Relaxed structures from a DFT study of Ti on Si's site next to a vacancy of N in Si3N4 (P63/m); on the N site with 3 Si at a mean 1.74 Å

They can include metastable forms, forms that only their symmetry keeps from distorting, and reference structures, such as a clean host or a free molecule. Many lattices were held, and may come from another functional. Learned potentials proposed many of the starting structures, and made any amorphous part.

A supercell with the defect (95 N, 71 Si and 1 Ti atoms, charge -3, net moment 2 μB), relaxed in HSE06:
167
Lattice="0 -13.173 0 11.4082 -6.5865 0 -3.8027 6.5865 11.6245" pbc="T T T"
N 8.625 -15.353 0.726
Si 5.395 -14.702 0.717
Si 10.026 -14.334 0.726
N 5.22 -12.972 0.724
N 1.379 -11.196 0.707
N 8.968 -11.22 0.727
Si -0.207 -10.496 0.719
Si 7.388 -10.499 0.732
N 0.006 -8.778 0.73
Si 1.602 -8.108 0.729
Si 9.194 -8.109 0.725
N 1.404 -6.384 0.729
N 9.041 -6.382 0.727
Si 3.598 -3.923 0.724
N 1.01 -2.182 0.709
N 3.802 -2.199 0.703
Si 2.419 -1.166 0.682
N 4.827 -8.796 0.762
N 7.612 -8.795 0.776
Si 6.221 -7.759 0.793
N 5.176 -4.616 0.784
N 2.389 -13.393 2.113
N 10.385 -17.575 2.167
Si 7.814 -15.857 2.175
N 6.235 -15.143 2.172
N 9.993 -13.385 2.179
Si 5.182 -12.029 2.183
Si 2.202 -11.67 2.162
Si 9.812 -11.66 2.172
N 3.798 -10.997 2.18
N 6.586 -11.005 2.186
Si 4.012 -9.283 2.199
N 2.434 -8.554 2.187
N 10.034 -8.562 2.179
N 6.197 -6.806 2.246
Si 1.381 -5.435 2.181
Si 8.991 -5.433 2.175
Si 6.007 -5.082 2.205
N -0.007 -4.403 2.159
N 2.778 -4.417 2.184
N 7.604 -4.4 2.2
Si 0.208 -2.686 2.164
N 8.617 -15.345 3.627
Si 5.393 -14.701 3.628
Si 10.025 -14.333 3.633
N 5.235 -12.974 3.631
N 1.369 -11.201 3.581
N 8.983 -11.2 3.622
Si -0.206 -10.503 3.63
Si 7.394 -10.497 3.637
N -0.001 -8.778 3.629
Si 1.594 -8.112 3.642
Si 9.204 -8.108 3.636
N 1.409 -6.383 3.635
N 9.021 -6.382 3.63
Si 3.591 -3.916 3.633
N 1.024 -2.208 3.599
N 3.81 -2.211 3.582
Si 2.421 -1.175 3.565
N 4.821 -8.779 3.653
N 7.611 -8.783 3.655
Si 6.22 -7.752 3.676
N 5.169 -4.631 3.657
N 2.389 -0.218 4.931
Si 5.185 -12.019 5.094
Si 2.181 -11.688 5.083
N 3.8 -10.992 5.068
N 6.596 -10.986 5.087
Si 4.008 -9.286 5.108
N 2.435 -8.542 5.089
N -1.423 -6.782 5.074
N 6.198 -6.792 5.115
Si 1.39 -5.431 5.091
Si 8.977 -5.421 5.079
Si -1.575 -5.054 5.072
Si 5.995 -5.067 5.11
N 0.012 -4.39 5.064
N 2.785 -4.407 5.087
N 7.586 -4.396 5.094
Si 0.245 -2.664 5.09
Si 7.812 -2.681 5.08
N -1.359 -1.965 5.081
N 6.227 -1.991 5.072
N -1.087 2.232 5.055
N 1.293 -11.171 6.393
N 8.608 -15.332 6.532
N 5.33 -12.971 6.523
N 9.014 -11.173 6.519
Si -0.207 -10.492 6.517
Si 7.419 -10.492 6.538
N -0.021 -8.753 6.537
N 4.823 -8.75 6.543
N 7.622 -8.77 6.546
Si 1.588 -8.123 6.549
Si 9.22 -8.096 6.542
Si -1.392 -7.726 6.534
N 1.415 -6.379 6.543
N 9.023 -6.369 6.535
Si 3.576 -3.848 6.539
N 1.049 -2.169 6.518
N 3.801 -2.155 6.501
Si 5.388 -1.52 6.532
Si 6.224 -7.746 6.56
N 5.155 -4.612 6.552
Si 2.43 -0.961 6.565
Si 5.23 -12.025 7.991
N 3.949 -10.971 8
N 6.679 -11.025 7.989
Si 4.02 -9.308 7.999
N 2.444 -8.547 7.992
N -1.434 -6.764 7.977
N 6.199 -6.786 8.006
Si 1.395 -5.418 7.992
Si 5.996 -5.058 8
Si -1.568 -5.032 7.982
N 0.022 -4.367 7.987
N 2.785 -4.382 7.995
N 7.595 -4.393 7.991
Si 7.805 -2.675 7.984
Si 0.272 -2.63 7.993
N -1.351 -1.954 7.993
N 6.22 -1.991 7.989
Ti 2.285 1.06 7.992
Si -2.41 1.174 7.991
N -1.042 2.217 7.99
Si 7.42 -10.491 9.44
N -0.021 -8.755 9.431
Si 1.588 -8.124 9.435
Si -1.392 -7.728 9.42
N 1.417 -6.38 9.441
N -2.393 -4.585 9.444
N 5.154 -4.614 9.449
Si -2.188 -1.509 9.446
Si 5.387 -1.519 9.446
Si 2.428 -0.961 9.418
N -2.388 0.216 9.447
N -2.801 4.425 9.434
N 7.622 -8.769 9.452
N 4.824 -8.747 9.455
Si 6.226 -7.744 9.452
Si 3.575 -3.847 9.451
N 1.049 -2.169 9.467
N 3.801 -2.155 9.482
N 5.331 0.203 9.46
Si -0.205 2.68 9.464
N 1.297 2.005 9.595
Si 5.189 -12.014 10.889
N 3.803 -10.988 10.928
N 6.596 -10.979 10.892
Si 4.01 -9.281 10.89
N 2.437 -8.542 10.895
N -1.423 -6.784 10.871
N 6.197 -6.791 10.905
Si 1.39 -5.434 10.894
Si -1.575 -5.056 10.889
Si 5.994 -5.067 10.891
N 0.013 -4.392 10.908
N 2.785 -4.407 10.904
N 7.582 -4.398 10.888
Si 0.245 -2.667 10.896
Si 7.808 -2.683 10.885
N -1.358 -1.963 10.906
N 6.224 -1.992 10.905
Si -2.434 1.164 10.902
Si 2.184 1.489 10.906
N -1.084 2.223 10.923
N 2.39 -0.216 11.051

A supercell with the defect (95 N, 71 Si and 1 Ti atoms, charge -3), relaxed in HSE06:
167
Lattice="0 -13.173 0 11.4082 -6.5865 0 -3.8027 6.5865 11.6245" pbc="T T T"
N 8.626 -15.347 0.729
Si 5.397 -14.701 0.719
Si 10.029 -14.33 0.726
N 5.22 -12.972 0.722
N 1.376 -11.2 0.699
N 8.97 -11.218 0.728
Si -0.207 -10.492 0.713
Si 7.391 -10.498 0.729
N 0.008 -8.775 0.732
N 4.83 -8.786 0.749
Si 1.604 -8.108 0.726
Si 9.198 -8.111 0.726
N 1.407 -6.384 0.731
N 9.044 -6.384 0.735
Si 3.596 -3.92 0.735
N 1.013 -2.183 0.714
N 3.804 -2.2 0.709
Si 2.42 -1.165 0.693
N 7.615 -8.794 0.767
Si 6.229 -7.753 0.765
N 5.177 -4.61 0.801
N 2.393 -13.392 2.128
Si 2.209 -11.668 2.145
N 10.384 -17.572 2.164
Si 7.817 -15.855 2.177
N 6.237 -15.145 2.173
N 9.997 -13.382 2.181
Si 5.186 -12.027 2.178
Si 9.814 -11.658 2.175
N 3.803 -10.992 2.169
N 6.588 -11.001 2.184
Si 4.018 -9.276 2.189
N 2.436 -8.553 2.184
N 10.037 -8.563 2.182
N 6.202 -6.804 2.23
Si 1.381 -5.435 2.183
Si 8.992 -5.434 2.178
Si 6.012 -5.082 2.219
N -0.004 -4.4 2.164
N 2.778 -4.416 2.19
N 7.607 -4.399 2.206
Si 0.212 -2.683 2.173
N 8.619 -15.345 3.631
Si 5.396 -14.7 3.63
Si 10.026 -14.332 3.635
N 5.237 -12.974 3.622
N 1.372 -11.194 3.562
N 8.982 -11.202 3.625
Si -0.207 -10.501 3.621
Si 7.395 -10.494 3.637
N 0.001 -8.778 3.629
N 4.823 -8.771 3.645
N 7.614 -8.78 3.649
Si 1.596 -8.111 3.639
Si 9.208 -8.109 3.638
N 1.409 -6.383 3.635
N 9.024 -6.383 3.632
Si 3.591 -3.916 3.641
N 1.026 -2.2 3.611
N 3.812 -2.21 3.591
Si 2.427 -1.168 3.594
Si 6.224 -7.749 3.665
N 5.169 -4.633 3.663
Si 2.199 -11.678 5.034
N 2.406 -0.207 4.965
Si 5.194 -12.021 5.085
N 3.81 -10.987 5.051
N 6.591 -10.979 5.08
Si 4.014 -9.28 5.102
N 2.435 -8.546 5.087
N -1.418 -6.787 5.08
N 6.201 -6.792 5.111
Si 1.384 -5.429 5.092
Si 8.98 -5.426 5.082
Si -1.584 -5.057 5.08
Si 5.997 -5.067 5.116
N 0.004 -4.391 5.067
N 2.783 -4.408 5.091
N 7.591 -4.397 5.096
Si 0.247 -2.665 5.1
Si 7.809 -2.682 5.084
N -1.36 -1.97 5.085
N 6.225 -1.995 5.075
N -1.07 2.218 5.055
N 1.321 -11.195 6.369
N 8.614 -15.342 6.535
N 5.334 -12.971 6.502
N 8.993 -11.189 6.525
Si -0.19 -10.506 6.508
N -0.012 -8.771 6.533
N 7.614 -8.781 6.548
N 4.818 -8.746 6.542
Si 1.59 -8.116 6.546
Si 9.211 -8.108 6.543
Si -1.386 -7.738 6.535
N 1.407 -6.379 6.54
N 9.022 -6.377 6.536
Si 3.57 -3.842 6.545
N 1.055 -2.184 6.526
N 3.789 -2.15 6.518
Si 5.377 -1.516 6.533
Si 7.387 -10.509 6.555
Si 6.225 -7.748 6.558
N 5.156 -4.607 6.555
Si 2.419 -0.936 6.63
Si 5.091 -12.07 7.991
N 3.867 -10.953 7.998
N 6.607 -11.033 7.988
Si 4.009 -9.297 7.997
N 2.436 -8.532 7.992
N -1.422 -6.779 7.98
N 6.199 -6.785 8.004
Si 1.387 -5.418 7.992
Si 6 -5.056 8.002
Si -1.579 -5.045 7.981
N 0.01 -4.376 7.987
N 2.782 -4.392 7.996
N 7.606 -4.394 7.993
Si 7.8 -2.672 7.987
Si 0.264 -2.637 7.992
N -1.36 -1.963 7.994
N 6.219 -1.988 7.99
Ti 2.171 1.112 7.992
Si -2.402 1.164 7.992
N -0.999 2.178 7.991
Si 7.387 -10.508 9.42
N -0.011 -8.773 9.438
N 7.614 -8.78 9.448
Si 1.59 -8.117 9.437
Si -1.386 -7.74 9.425
Si 6.226 -7.746 9.45
N 1.409 -6.38 9.443
N -2.416 -4.601 9.435
N 5.155 -4.608 9.45
Si 3.569 -3.842 9.448
Si -2.197 -1.521 9.445
Si 5.377 -1.515 9.447
Si 2.418 -0.936 9.354
N -2.389 0.209 9.449
N -2.794 4.415 9.437
N 4.819 -8.744 9.453
N 1.054 -2.184 9.459
N 3.789 -2.149 9.466
N 5.335 0.203 9.48
Si -0.189 2.664 9.474
N 1.324 1.978 9.617
Si 5.197 -12.018 10.896
N 3.812 -10.984 10.943
N 6.59 -10.973 10.896
Si 4.015 -9.277 10.892
N 2.436 -8.547 10.896
N -1.418 -6.79 10.875
N 6.199 -6.79 10.903
Si 1.385 -5.43 10.893
Si -1.584 -5.06 10.878
Si 5.995 -5.065 10.891
N 0.005 -4.394 10.903
N 2.784 -4.408 10.903
N 7.588 -4.398 10.892
Si 0.247 -2.667 10.885
Si 7.808 -2.683 10.889
N -1.359 -1.968 10.903
N 6.223 -1.996 10.905
Si -2.432 1.16 10.903
N -1.069 2.21 10.926
N 2.408 -0.206 11.018
Si 2.201 1.496 10.953
